Relaxed surfaces of CuPd3In4 (Im-3m)

Miller indices refer to the conventional cell with roughly a = 6.5 Å. A slab's termination, or an adsorbate's site, needn't be the most stable one. Unless it was free, the lattice is the bulk crystal's, which may come from another functional.

A (110) slab (3 Cu, 12 In and 9 Pd atoms), relaxed in r2SCAN with the first 8 atoms held:
24
Lattice="5.6385 0 0 -1.8795 5.3161 0 0 0 25.8496" pbc="T T F"
Cu 0 0 11.774
In 2.819 0 11.774
In -0.94 2.658 11.774
Pd 1.88 2.658 11.774
In 0.94 1.329 14.076
Pd 3.759 1.329 14.076
Pd 0 3.987 14.076
In 2.819 3.987 14.076
In 2.819 0 7.001
In -0.94 2.658 7.001
Cu 1.88 2.658 7.206
Pd 0 0 7.254
In 0.951 1.345 9.423
In 2.808 3.971 9.423
Pd 3.782 1.313 9.537
Pd -0.023 4.003 9.537
Pd 0 0 16.295
In 2.819 0 16.394
In -0.94 2.658 16.394
Cu 1.88 2.658 16.4
Pd 3.733 1.347 18.562
Pd 0.026 3.969 18.562
In 0.928 1.312 18.854
In 2.831 4.004 18.854

A (211) slab (4 Cu, 16 In and 12 Pd atoms), relaxed in r2SCAN with the first 12 atoms held:
32
Lattice="5.6385 0 0 0 9.2077 0 0 0 24.9721" pbc="T T F"
Pd 0 0 11.157
In 2.819 0 11.157
Cu 0 4.604 11.157
In 2.819 4.604 11.157
In 0.94 2.302 12.486
Pd 3.759 2.302 12.486
In 0.94 6.906 12.486
Pd 3.759 6.906 12.486
Cu 1.88 0 13.815
In 4.699 0 13.815
Pd 1.88 4.604 13.815
In 4.699 4.604 13.815
In 2.94 2.318 7.193
Pd 0.064 2.242 7.504
In 1.033 4.662 8.32
In 1.124 9.114 8.326
Cu 3.948 0.146 8.621
Pd 3.865 4.541 8.672
In 4.765 6.949 9.561
Pd 1.965 6.888 9.782
Pd 1.938 2.303 9.944
In 4.772 2.325 9.947
In 2.746 6.929 15.025
Pd 5.58 6.907 15.028
Pd 5.553 2.284 15.19
In 2.753 2.346 15.411
Pd 3.653 9.145 16.3
Cu 3.57 4.75 16.351
In 0.756 4.51 16.646
In 0.847 0.058 16.652
Pd 1.816 6.845 17.468
In 4.578 6.922 17.779

A (321) slab (6 Cu, 24 In and 18 Pd atoms), relaxed in r2SCAN with the first 16 atoms held:
48
Lattice="5.6385 0 0 -1.8795 14.065 0 0 0 23.9105" pbc="T T F"
In 0.94 3.516 10.65
Pd 3.759 3.516 10.65
Pd 0 10.549 10.65
In 2.819 10.549 10.65
Pd 1.88 1.005 11.52
In 4.699 1.005 11.52
In 0.94 8.037 11.52
Cu 3.759 8.037 11.52
Pd 1.88 5.526 12.39
In 4.699 5.526 12.39
In 0.94 12.558 12.39
Pd 3.759 12.558 12.39
Cu 0 3.014 13.26
In 2.819 3.014 13.26
In -0.94 10.046 13.26
Pd 1.88 10.046 13.26
In 1.028 6.433 7.172
In 2.972 13.509 7.203
Pd 3.769 6.26 7.452
Pd 0.137 13.393 7.516
In 4.895 3.89 7.849
In 1.036 10.914 7.849
Cu 2.081 4.085 8.197
Pd 3.838 11.078 8.201
In -0.9 8.531 8.606
In 2.939 1.575 8.658
Pd 0.162 1.548 8.91
Pd 1.956 8.561 8.918
Cu 1.802 13.06 9.784
Pd -0.027 6.077 9.882
In 2.814 6.066 9.882
In -0.974 13.075 9.875
Pd 3.789 0.534 14.014
Pd 0.027 7.531 14.034
In 2.837 7.523 14.025
In 0.963 0.416 14.067
Pd 3.627 5.007 15.016
In 0.844 5.056 15.3
In 2.448 12.043 15.277
Cu -0.492 11.97 15.43
Pd 1.699 2.497 15.65
Pd 3.57 9.549 15.704
In 4.546 2.606 16.033
In 0.727 9.654 16.077
Pd 5.512 0.116 16.432
Cu 1.827 7.299 16.404
In 4.565 7.131 16.733
In 2.633 0.116 16.798

A (111) slab (6 Cu, 24 In and 18 Pd atoms), relaxed in r2SCAN with the first 16 atoms held:
48
Lattice="9.2077 0 0 4.6039 7.9741 0 0 0 24.6773" pbc="T T F"
Pd 2.302 1.329 10.929
Pd 6.906 1.329 10.929
Pd 4.604 5.316 10.929
Cu 9.208 5.316 10.929
In 4.604 2.658 11.869
In 9.208 2.658 11.869
In 6.906 6.645 11.869
In 11.51 6.645 11.869
Cu 0 0 12.809
Pd 4.604 0 12.809
Pd 2.302 3.987 12.809
Pd 6.906 3.987 12.809
In 2.302 1.329 13.748
In 6.906 1.329 13.748
In 4.604 5.316 13.748
In 9.208 5.316 13.748
Pd 4.604 0.012 7.458
Cu 4.604 2.658 7.492
Pd 2.313 3.981 7.458
Pd 6.895 3.981 7.458
Cu 0 0 7.622
In 2.282 1.318 7.84
In 6.925 1.318 7.84
In 4.604 5.339 7.84
In 9.208 5.316 7.95
Pd 9.208 2.579 8.932
Pd 6.837 6.685 8.932
Pd 11.578 6.685 8.932
In 4.604 0.019 10.036
In 2.318 3.978 10.036
In 6.889 3.978 10.036
In 0 0 10.137
Pd 9.208 2.626 14.627
Pd 6.878 6.661 14.627
Pd 11.537 6.661 14.627
Cu 4.604 2.658 14.664
In 0 0 15.792
In 6.955 4.016 15.768
In 11.46 4.016 15.768
In 9.208 7.917 15.768
Pd 2.326 1.343 16.483
Pd 6.882 1.343 16.483
Pd 4.604 5.288 16.483
Cu 9.208 5.316 16.623
In 4.604 2.658 17.513
In 9.208 2.654 17.62
In 6.902 6.647 17.62
In 11.514 6.647 17.62
